Relaxed structures: P63/mcm Ti5Si3(0001) on P42/nmc HfO2(101)

1 cell of Ti5Si3(0001) on 2 of HfO2(101), with [2-1-10] along [010]; the film is strained by −2.8% and −4.2% in the plane and +1.7% along its normal. The learned potential PET-MAD placed the film on the substrate, for up to three pairs of terminations. DFT then relaxed up to 6 Å on each side of the interface, with the rest of the substrate held and the rest of the film rigid, and the same atoms of each slab alone.

The interface (28 Hf, 56 O, 15 Si and 25 Ti atoms), relaxed in r2SCAN+rVV10:
124
Lattice="-7.1284 0 0 -3.5642 -6.265 0 0 0 46.08" pbc="T T F"
O -5.362 -0.582 6.788
O -1.798 -0.582 6.788
O -7.128 -4.027 6.992
O -3.564 -4.027 6.992
Hf -8.917 -4.963 7.623
Hf -5.352 -4.963 7.623
Hf -7.116 -1.741 7.719
Hf -3.552 -1.741 7.719
O -5.343 -2.621 8.304
O -1.778 -2.621 8.304
O -7.134 -6.151 8.548
O -3.57 -6.151 8.548
O -8.915 -4.756 9.69
O -5.35 -4.756 9.69
O -7.126 -2.003 9.953
O -3.562 -2.003 9.953
Hf -5.347 -2.885 10.549
Hf -1.783 -2.885 10.549
Hf -7.127 -5.988 10.593
Hf -3.563 -5.988 10.593
O -5.346 -0.586 11.176
O -1.782 -0.586 11.176
O -7.128 -4.116 11.443
O -3.564 -4.116 11.443
O -5.346 -2.7 12.633
O -1.782 -2.7 12.633
O -7.129 -6.243 12.917
O -3.564 -6.243 12.917
Hf -7.128 -3.965 13.508
Hf -3.564 -3.965 13.508
Hf -5.346 -0.832 13.508
Hf -1.782 -0.832 13.508
O -8.911 -4.819 14.098
O -5.346 -4.819 14.098
O -7.128 -2.097 14.383
O -3.564 -2.097 14.383
O -5.346 -0.672 15.564
O -1.782 -0.672 15.564
O -7.128 -4.215 15.848
O -3.564 -4.215 15.848
Hf -8.911 -5.069 16.439
Hf -5.346 -5.069 16.439
Hf -7.129 -1.937 16.439
Hf -3.564 -1.937 16.439
O -5.346 -2.791 17.03
O -1.782 -2.791 17.03
O -7.128 -0.069 17.314
O -3.564 -0.069 17.314
O -8.911 -4.909 18.495
O -5.346 -4.909 18.495
O -7.128 -2.188 18.779
O -3.564 -2.188 18.779
Hf -7.128 -6.174 19.37
Hf -3.564 -6.174 19.37
Hf -5.346 -3.042 19.37
Hf -1.782 -3.042 19.37
O -5.346 -0.763 19.961
O -1.782 -0.763 19.961
O -7.128 -4.306 20.245
O -3.564 -4.306 20.245
O -5.356 -2.882 21.42
O -1.641 -2.827 21.421
O -3.646 -0.151 21.72
O -7.103 -0.198 21.814
Hf -7.194 -4.169 22.259
Hf -3.653 -4.24 22.298
Hf -5.346 -1.073 22.359
Hf -1.862 -0.958 22.383
O -5.419 -5.074 22.711
O -8.962 -4.841 23.095
O -3.514 -2.357 23.09
O -6.962 -2.39 23.328
O -4.962 -0.727 24.361
O -1.861 -0.863 24.453
O -3.888 -4.435 24.834
O -7.016 -4.629 25.135
Hf -3.665 -2.186 25.12
Hf -7.212 -2.339 25.304
Hf -9.111 -5.238 25.381
O -1.903 -3.142 25.675
Hf -5.369 -5.531 25.861
O -5.379 -2.684 26.101
O -6.956 -0.437 26.053
O -3.071 -1.002 26.781
Ti -5.581 -1.229 27.538
Ti -2.101 -2.751 27.686
Si -8.552 -5.089 28.296
Ti -2.898 -0.352 28.83
Ti -6.48 -3.603 28.964
Si -7.705 -1.332 29.105
Ti -3.929 -5.08 29.258
Si -4.161 -2.596 29.263
Ti -1.914 -3.226 30.243
Ti -5.508 -0.647 30.173
Si -6.898 -2.57 31.435
Si -3.35 -1.295 31.38
Ti -7.181 -5.065 31.633
Ti -1.058 -0.372 31.646
Si -9.831 -5.083 31.722
Ti -4.617 -3.513 31.68
Ti -1.925 -2.948 32.859
Ti -5.466 -0.919 32.862
Si -8.308 -5.064 34.177
Ti -3.753 -5.069 34.18
Ti -6.378 -3.509 34.178
Si -4.09 -2.595 34.18
Si -7.654 -1.269 34.178
Ti -2.818 -0.353 34.179
Ti -1.924 -2.981 35.475
Ti -5.491 -0.883 35.474
Ti -7.215 -5.064 36.739
Ti -4.595 -3.51 36.743
Ti -1.033 -0.353 36.742
Si -9.785 -5.065 36.779
Si -6.895 -2.59 36.778
Si -3.33 -1.272 36.772
Ti -1.932 -2.97 38.18
Ti -5.491 -0.894 38.181
Ti -3.802 -5.063 39.187
Ti -6.363 -3.544 39.213
Ti -2.799 -0.317 39.21
Si -8.312 -5.064 39.294
Si -4.093 -2.602 39.342
Si -7.657 -1.261 39.334

The strained slab of P63/mcm Ti5Si3(0001) alone (15 Si and 25 Ti atoms), relaxed in r2SCAN+rVV10:
40
Lattice="-7.1284 0 0 -3.5642 -6.265 0 0 0 25.6" pbc="T T F"
Ti -1.917 -2.979 6.943
Ti -5.488 -0.909 6.943
Si -8.331 -5.076 8.135
Si -4.084 -2.598 8.157
Si -7.647 -1.291 8.162
Ti -3.757 -5.076 8.494
Ti -6.387 -3.521 8.468
Ti -2.825 -0.37 8.469
Ti -1.928 -2.998 9.538
Ti -5.49 -0.889 9.537
Si -9.803 -5.076 10.911
Ti -7.231 -5.076 10.89
Ti -4.594 -3.511 10.895
Si -6.891 -2.609 10.899
Si -3.326 -1.277 10.899
Ti -1.031 -0.373 10.895
Ti -1.928 -2.991 12.177
Ti -5.49 -0.896 12.177
Si -8.309 -5.075 13.474
Ti -3.755 -5.08 13.477
Ti -6.38 -3.519 13.475
Si -4.091 -2.606 13.477
Si -7.656 -1.28 13.476
Ti -2.819 -0.363 13.476
Ti -1.926 -2.992 14.772
Ti -5.492 -0.894 14.772
Ti -7.216 -5.074 16.036
Ti -4.596 -3.52 16.04
Ti -1.034 -0.363 16.039
Si -9.786 -5.075 16.077
Si -6.897 -2.601 16.075
Si -3.331 -1.283 16.069
Ti -1.933 -2.981 17.477
Ti -5.492 -0.905 17.478
Ti -3.803 -5.074 18.484
Ti -6.365 -3.555 18.511
Ti -2.8 -0.328 18.507
Si -8.313 -5.075 18.591
Si -4.095 -2.613 18.64
Si -7.658 -1.271 18.631

The interface (28 Hf, 56 O, 15 Si and 25 Ti atoms), relaxed in r2SCAN+rVV10:
124
Lattice="-7.1284 0 0 -3.5642 -6.265 0 0 0 46.08" pbc="T T F"
O -5.362 -0.582 6.59
O -1.798 -0.582 6.59
O -7.128 -4.027 6.793
O -3.564 -4.027 6.793
Hf -8.917 -4.963 7.424
Hf -5.352 -4.963 7.424
Hf -7.116 -1.741 7.521
Hf -3.552 -1.741 7.521
O -5.343 -2.621 8.105
O -1.778 -2.621 8.105
O -7.134 -6.151 8.35
O -3.57 -6.151 8.35
O -8.915 -4.756 9.492
O -5.35 -4.756 9.492
O -7.126 -2.003 9.754
O -3.562 -2.003 9.754
Hf -5.347 -2.885 10.35
Hf -1.783 -2.885 10.35
Hf -7.127 -5.988 10.394
Hf -3.563 -5.988 10.394
O -5.346 -0.586 10.977
O -1.782 -0.586 10.977
O -7.128 -4.116 11.244
O -3.564 -4.116 11.244
O -5.346 -2.7 12.434
O -1.782 -2.7 12.434
O -7.129 -6.243 12.718
O -3.564 -6.243 12.718
Hf -7.128 -3.965 13.309
Hf -3.564 -3.965 13.309
Hf -5.346 -0.832 13.309
Hf -1.782 -0.832 13.309
O -8.911 -4.819 13.9
O -5.346 -4.819 13.9
O -7.128 -2.097 14.184
O -3.564 -2.097 14.184
O -5.346 -0.672 15.366
O -1.782 -0.672 15.366
O -7.128 -4.215 15.65
O -3.564 -4.215 15.65
Hf -8.911 -5.069 16.24
Hf -5.346 -5.069 16.24
Hf -7.129 -1.937 16.24
Hf -3.564 -1.937 16.24
O -5.346 -2.791 16.831
O -1.782 -2.791 16.831
O -7.128 -0.069 17.115
O -3.564 -0.069 17.115
O -8.911 -4.909 18.297
O -5.346 -4.909 18.297
O -7.128 -2.188 18.581
O -3.564 -2.188 18.581
Hf -7.128 -6.174 19.172
Hf -3.564 -6.174 19.172
Hf -5.346 -3.042 19.172
Hf -1.782 -3.042 19.172
O -5.346 -0.763 19.762
O -1.782 -0.763 19.762
O -7.128 -4.306 20.047
O -3.564 -4.306 20.047
O -5.428 -2.829 21.237
O -1.737 -2.859 21.25
O -3.536 -0.248 21.477
O -7.155 -0.213 21.649
Hf -7.111 -4.078 22.013
Hf -1.817 -1.05 22.123
Hf -3.558 -4.253 22.178
Hf -5.277 -0.965 22.276
O -8.811 -5.042 22.49
O -5.482 -4.943 22.852
O -3.65 -2.392 23.023
O -7.09 -2.38 23.249
O -2.039 -0.869 24.125
O -3.441 -4.924 24.232
O -4.916 -0.58 24.376
Hf -5.185 -5.419 25.07
Hf -3.537 -2.002 25.061
O -5.211 -3.188 25.162
O -1.902 -3.235 25.289
Hf -7.111 -2.544 25.26
Hf -9.137 -5.307 25.59
O -7.108 -4.771 25.671
O -7.151 -0.582 25.872
O -2.491 -0.719 26.672
Si -4.381 -4.229 27.585
Ti -6.729 -5.25 27.722
Ti -0.609 -0.509 27.776
Si -5.132 -0.482 28.117
Si -7.93 -2.987 28.176
Ti -3.052 -1.891 28.224
Ti -9.541 -4.622 29.037
Ti -5.657 -2.701 29.033
Ti -4.963 -5.273 30.26
Si -7.263 -4.301 30.275
Si -6.553 -0.546 30.282
Ti -3.996 -0.51 30.543
Si -3.671 -3.008 30.599
Ti -1.374 -2.058 30.581
Ti -9.371 -4.763 31.73
Ti -5.888 -2.618 31.731
Ti -6.737 -5.271 33.059
Si -4.449 -4.357 33.061
Si -8.013 -3.031 33.059
Ti -3.177 -2.115 33.06
Si -5.103 -0.561 33.058
Ti -0.548 -0.566 33.061
Ti -9.413 -4.742 34.354
Ti -5.85 -2.645 34.353
Si -7.251 -4.355 35.619
Si -3.687 -3.031 35.618
Si -6.592 -0.562 35.615
Ti -4.958 -5.271 35.656
Ti -1.395 -2.117 35.655
Ti -4.018 -0.561 35.657
Ti -9.415 -4.743 36.978
Ti -5.852 -2.645 36.979
Ti -6.733 -5.286 38.074
Ti -3.17 -2.106 38.076
Ti -0.563 -0.563 38.061
Si -4.44 -4.338 38.342
Si -8.004 -3.05 38.344
Si -5.131 -0.562 38.34
Ti -9.412 -4.743 39.567
Ti -5.849 -2.648 39.568

The strained slab of P63/mcm Ti5Si3(0001) alone (15 Si and 25 Ti atoms), relaxed in r2SCAN+rVV10:
40
Lattice="-7.1284 0 0 -3.5642 -6.265 0 0 0 25.6" pbc="T T F"
Si -4.182 -4.332 6.864
Si -7.744 -2.943 6.889
Si -4.806 -0.503 6.934
Ti -6.47 -5.205 7.124
Ti -2.905 -2.065 7.133
Ti -7.396 -0.503 7.152
Ti -9.142 -4.668 8.087
Ti -5.562 -2.607 8.087
Si -6.976 -4.293 9.531
Si -3.41 -2.978 9.543
Si -6.295 -0.505 9.529
Ti -4.671 -5.212 9.556
Ti -8.236 -2.06 9.564
Ti -3.737 -0.504 9.566
Ti -9.134 -4.686 10.828
Ti -5.573 -2.589 10.829
Ti -6.459 -5.214 12.131
Si -4.17 -4.301 12.133
Si -7.735 -2.975 12.131
Ti -2.898 -2.058 12.132
Ti -7.398 -0.51 12.133
Si -4.824 -0.504 12.13
Ti -9.134 -4.686 13.426
Ti -5.571 -2.588 13.425
Ti -4.679 -5.215 14.728
Si -6.973 -4.299 14.691
Si -3.408 -2.975 14.69
Ti -8.245 -2.06 14.727
Si -6.314 -0.505 14.687
Ti -3.74 -0.505 14.729
Ti -9.136 -4.687 16.05
Ti -5.573 -2.589 16.051
Ti -6.455 -5.229 17.146
Ti -2.892 -2.049 17.148
Ti -7.412 -0.506 17.133
Si -4.161 -4.282 17.413
Si -7.725 -2.994 17.416
Si -4.853 -0.505 17.412
Ti -9.134 -4.686 18.639
Ti -5.57 -2.592 18.64

The interface (28 Hf, 56 O, 15 Si and 25 Ti atoms), relaxed in r2SCAN+rVV10:
124
Lattice="-7.1284 0 0 -3.5642 -6.265 0 0 0 48" pbc="T T F"
O -5.362 -0.582 7.416
O -1.798 -0.582 7.416
O -7.128 -4.027 7.62
O -3.564 -4.027 7.62
Hf -8.917 -4.963 8.251
Hf -5.352 -4.963 8.251
Hf -7.116 -1.741 8.347
Hf -3.552 -1.741 8.347
O -5.343 -2.621 8.932
O -1.778 -2.621 8.932
O -7.134 -6.151 9.176
O -3.57 -6.151 9.176
O -8.915 -4.756 10.318
O -5.35 -4.756 10.318
O -7.126 -2.003 10.581
O -3.562 -2.003 10.581
Hf -7.127 -5.988 11.221
Hf -3.563 -5.988 11.221
Hf -5.347 -2.885 11.176
Hf -1.783 -2.885 11.176
O -5.346 -0.586 11.804
O -1.782 -0.586 11.804
O -7.128 -4.116 12.071
O -3.564 -4.116 12.071
O -5.346 -2.7 13.261
O -1.782 -2.7 13.261
O -7.129 -6.243 13.545
O -3.564 -6.243 13.545
Hf -7.128 -3.965 14.136
Hf -3.564 -3.965 14.136
Hf -5.346 -0.832 14.136
Hf -1.782 -0.832 14.136
O -8.911 -4.819 14.726
O -5.346 -4.819 14.726
O -7.128 -2.097 15.011
O -3.564 -2.097 15.011
O -5.346 -0.672 16.192
O -1.782 -0.672 16.192
O -7.128 -4.215 16.476
O -3.564 -4.215 16.476
Hf -8.911 -5.069 17.067
Hf -5.346 -5.069 17.067
Hf -7.129 -1.937 17.067
Hf -3.564 -1.937 17.067
O -5.346 -2.791 17.658
O -1.782 -2.791 17.658
O -7.128 -0.069 17.942
O -3.564 -0.069 17.942
O -8.911 -4.909 19.123
O -5.346 -4.909 19.123
O -7.128 -2.188 19.407
O -3.564 -2.188 19.407
Hf -7.128 -6.174 19.998
Hf -3.564 -6.174 19.998
Hf -5.346 -3.042 19.998
Hf -1.782 -3.042 19.998
O -5.346 -0.763 20.589
O -1.782 -0.763 20.589
O -7.128 -4.306 20.873
O -3.564 -4.306 20.873
O -1.72 -2.823 22.05
O -5.294 -2.879 22.096
O -3.537 -0.288 22.328
O -7.223 -0.172 22.356
Hf -7.203 -4.106 22.889
Hf -5.403 -0.934 22.92
Hf -3.611 -4.199 22.96
Hf -1.818 -1.055 23.014
O -8.926 -5.063 23.104
O -5.465 -5.03 23.59
O -7.073 -2.229 23.838
O -3.349 -2.416 23.981
O -5.054 -0.657 24.934
O -3.506 -4.874 25.139
O -7.432 -4.398 25.204
O -1.689 -0.905 25.286
Hf -5.487 -5.085 25.725
Hf -7.268 -2.401 25.843
Hf -3.714 -1.878 25.917
O -5.329 -3.091 26.112
Hf -9.054 -5.332 26.243
O -2.067 -3.049 26.697
O -6.923 -6.21 26.907
O -6.607 -0.832 27.009
Ti -1.63 -1.008 27.634
Si -4.416 -5.098 28.583
Ti -2.404 -3.612 28.784
Ti -7.058 -5.337 28.927
Ti -6.11 -0.53 28.953
Si -7.282 -2.803 29.162
Si -3.796 -1.533 29.18
Ti -5.132 -3.339 30.144
Ti -1.535 -0.861 30.182
Si -2.979 -2.744 31.362
Si -6.537 -1.487 31.434
Ti -3.288 -5.248 31.521
Si -5.905 -5.234 31.637
Ti -7.842 -3.698 31.599
Ti -4.257 -0.535 31.613
Ti -5.102 -3.136 32.81
Ti -1.569 -1.097 32.806
Ti -6.953 -5.254 34.129
Si -4.379 -5.249 34.126
Ti -2.45 -3.693 34.127
Si -7.29 -2.78 34.129
Si -3.726 -1.454 34.128
Ti -6.018 -0.537 34.129
Ti -5.124 -3.166 35.418
Ti -1.562 -1.068 35.42
Ti -3.295 -5.253 36.718
Si -5.866 -5.234 36.695
Ti -7.801 -3.687 36.72
Si -2.98 -2.783 36.703
Si -6.515 -1.462 36.693
Ti -4.228 -0.537 36.712
Ti -1.561 -1.067 38.01
Ti -5.134 -3.161 38.131
Ti -6.991 -5.263 39.105
Ti -2.422 -3.711 39.126
Ti -6.014 -0.496 39.118
Si -4.418 -5.246 39.381
Si -7.273 -2.747 39.413
Si -3.711 -1.478 39.393
Ti -1.563 -1.054 40.577

The strained slab of P63/mcm Ti5Si3(0001) alone (15 Si and 25 Ti atoms), relaxed in r2SCAN+rVV10:
40
Lattice="-7.1284 0 0 -3.5642 -6.265 0 0 0 25.92" pbc="T T F"
Ti -1.561 -1.047 6.483
Si -7.273 -2.78 7.601
Si -3.738 -1.452 7.644
Si -4.385 -5.221 7.658
Ti -6.953 -5.257 7.987
Ti -2.443 -3.664 7.96
Ti -6.039 -0.528 7.969
Ti -5.14 -3.152 8.918
Ti -1.551 -1.064 9.048
Si -5.864 -5.224 10.38
Ti -3.301 -5.249 10.367
Ti -7.797 -3.669 10.358
Si -2.979 -2.778 10.371
Si -6.509 -1.451 10.39
Ti -4.218 -0.535 10.367
Ti -5.125 -3.158 11.666
Ti -1.562 -1.061 11.653
Ti -6.954 -5.246 12.964
Si -4.38 -5.24 12.961
Ti -2.45 -3.685 12.962
Si -7.29 -2.772 12.964
Si -3.726 -1.446 12.963
Ti -6.018 -0.529 12.964
Ti -5.125 -3.157 14.253
Ti -1.563 -1.06 14.255
Si -5.866 -5.226 15.53
Si -2.98 -2.775 15.537
Si -6.515 -1.453 15.528
Ti -4.229 -0.529 15.547
Ti -3.295 -5.245 15.553
Ti -7.801 -3.679 15.555
Ti -1.561 -1.059 16.845
Ti -5.135 -3.152 16.965
Ti -6.991 -5.255 17.94
Ti -2.422 -3.703 17.96
Ti -6.014 -0.488 17.953
Si -4.418 -5.238 18.216
Si -7.274 -2.739 18.248
Si -3.712 -1.469 18.227
Ti -1.563 -1.046 19.411
